Relaxed structures: Pm-3m FeCo(110) on Fm-3m LiBr(100)

4 cells of FeCo(110) on 3 of LiBr(100), with [001] along [001]; the film is strained by +2.1% and −3.8% in the plane and +1.0% along its normal. The learned potential PET-MAD placed the film on the substrate, for up to three pairs of terminations. DFT then relaxed up to 6 Å on each side of the interface, with the rest of the substrate held and the rest of the film rigid, and the same atoms of each slab alone.

The interface (21 Br, 24 Co, 24 Fe and 21 Li atoms), relaxed in r2SCAN+rVV10:
90
Lattice="3.8478 3.8478 0 -7.6956 3.8478 0 0 0 43.2" pbc="T T F"
Br -1.922 1.92 7.014
Br -5.77 5.768 7.014
Br -1.922 5.768 7.014
Li 0.002 0.001 7.248
Li -3.846 3.849 7.248
Li 0.002 3.849 7.248
Li -1.912 1.931 9.727
Li -5.76 5.779 9.727
Li -1.912 5.779 9.727
Br -3.846 3.845 9.811
Br 0.002 3.845 9.811
Br -3.846 7.692 9.811
Li 0 0 12.494
Br -1.924 1.924 12.494
Br 1.924 1.924 12.494
Li -3.848 3.848 12.494
Li 0 3.848 12.494
Br -1.924 5.772 12.494
Br 0 0 15.215
Li -1.924 1.924 15.215
Li 1.924 1.924 15.215
Br -3.848 3.848 15.215
Br 0 3.848 15.215
Li -1.924 5.772 15.215
Li 0 0 17.936
Br -1.924 1.924 17.936
Br 1.924 1.924 17.936
Li -3.848 3.848 17.936
Li 0 3.848 17.936
Br -1.924 5.772 17.936
Li -1.922 1.922 20.613
Li 1.923 1.922 20.614
Li -1.924 5.771 20.609
Br -3.828 3.825 20.658
Br -0.011 3.857 20.654
Br -3.842 7.687 20.662
Br -5.763 5.759 23.22
Br -1.955 1.949 23.439
Li 0.051 3.785 23.409
Li -3.879 3.871 23.416
Li -7.684 3.846 23.527
Br -1.868 5.71 23.457
Fe -0.428 2.317 26.058
Co -2.876 2.852 26.1
Fe -5.279 3.321 26.054
Fe 1.505 4.251 26.06
Co -0.893 4.718 26.107
Fe -3.347 5.255 26.059
Co -5.733 5.708 26.163
Co -3.812 7.635 26.256
Co -1.409 1.384 28.094
Co 0.513 3.309 28.084
Fe -1.886 3.784 28.059
Co -4.284 4.259 28.082
Fe -6.689 4.752 28.118
Fe 0.039 5.709 28.057
Co -2.362 6.185 28.093
Fe -4.777 6.664 28.119
Fe -0.444 2.344 30.115
Co -2.849 2.824 30.108
Fe -5.249 3.301 30.114
Fe 1.477 4.268 30.114
Co -0.922 4.745 30.108
Fe -3.327 5.224 30.115
Co -5.733 5.708 30.131
Co -3.81 7.632 30.13
Co -1.403 1.378 32.134
Co 0.521 3.302 32.134
Fe -1.884 3.783 32.134
Co -4.289 4.263 32.134
Fe -6.694 4.744 32.134
Fe 0.04 5.706 32.134
Co -2.365 6.187 32.134
Fe -4.77 6.668 32.134
Fe -0.441 2.34 34.153
Co -2.846 2.821 34.153
Fe -5.251 3.301 34.153
Fe 1.483 4.263 34.153
Co -0.922 4.744 34.153
Fe -3.327 5.225 34.153
Co -5.732 5.706 34.153
Co -3.808 7.63 34.153
Co -1.403 1.378 36.172
Co 0.521 3.302 36.172
Fe -1.884 3.783 36.172
Co -4.289 4.263 36.172
Fe -6.694 4.744 36.172
Fe 0.04 5.706 36.172
Co -2.365 6.187 36.172
Fe -4.77 6.668 36.172

The strained slab of Pm-3m FeCo(110) alone (24 Co and 24 Fe atoms), relaxed in r2SCAN+rVV10:
48
Lattice="3.8478 3.8478 0 -7.6956 3.8478 0 0 0 24" pbc="T T F"
Fe -0.438 2.325 6.942
Fe -5.247 3.287 6.942
Fe 1.486 4.249 6.943
Fe -3.323 5.211 6.942
Co -2.842 2.806 7.026
Co -0.919 4.73 7.026
Co -5.728 5.692 7.026
Co -3.804 7.616 7.026
Co -1.401 1.364 8.972
Co 0.523 3.288 8.972
Fe -1.881 3.769 8.952
Co -4.286 4.25 8.972
Fe -6.691 4.731 8.952
Fe 0.043 5.693 8.952
Co -2.362 6.174 8.972
Fe -4.767 6.655 8.952
Fe -0.437 2.324 10.989
Co -2.841 2.805 10.995
Fe -5.246 3.286 10.989
Fe 1.487 4.248 10.989
Co -0.918 4.729 10.995
Fe -3.322 5.21 10.989
Co -5.727 5.691 10.995
Co -3.803 7.615 10.995
Co -1.399 1.363 13.009
Co 0.525 3.287 13.009
Fe -1.88 3.768 13.009
Co -4.285 4.248 13.009
Fe -6.69 4.729 13.009
Fe 0.044 5.691 13.009
Co -2.361 6.172 13.009
Fe -4.766 6.653 13.009
Fe -0.437 2.325 15.028
Co -2.842 2.806 15.028
Fe -5.247 3.287 15.028
Fe 1.487 4.249 15.028
Co -0.918 4.729 15.028
Fe -3.323 5.21 15.028
Co -5.728 5.691 15.028
Co -3.804 7.615 15.028
Co -1.399 1.363 17.047
Co 0.525 3.287 17.047
Fe -1.88 3.768 17.047
Co -4.285 4.248 17.047
Fe -6.69 4.729 17.047
Fe 0.044 5.691 17.047
Co -2.361 6.172 17.047
Fe -4.766 6.653 17.047
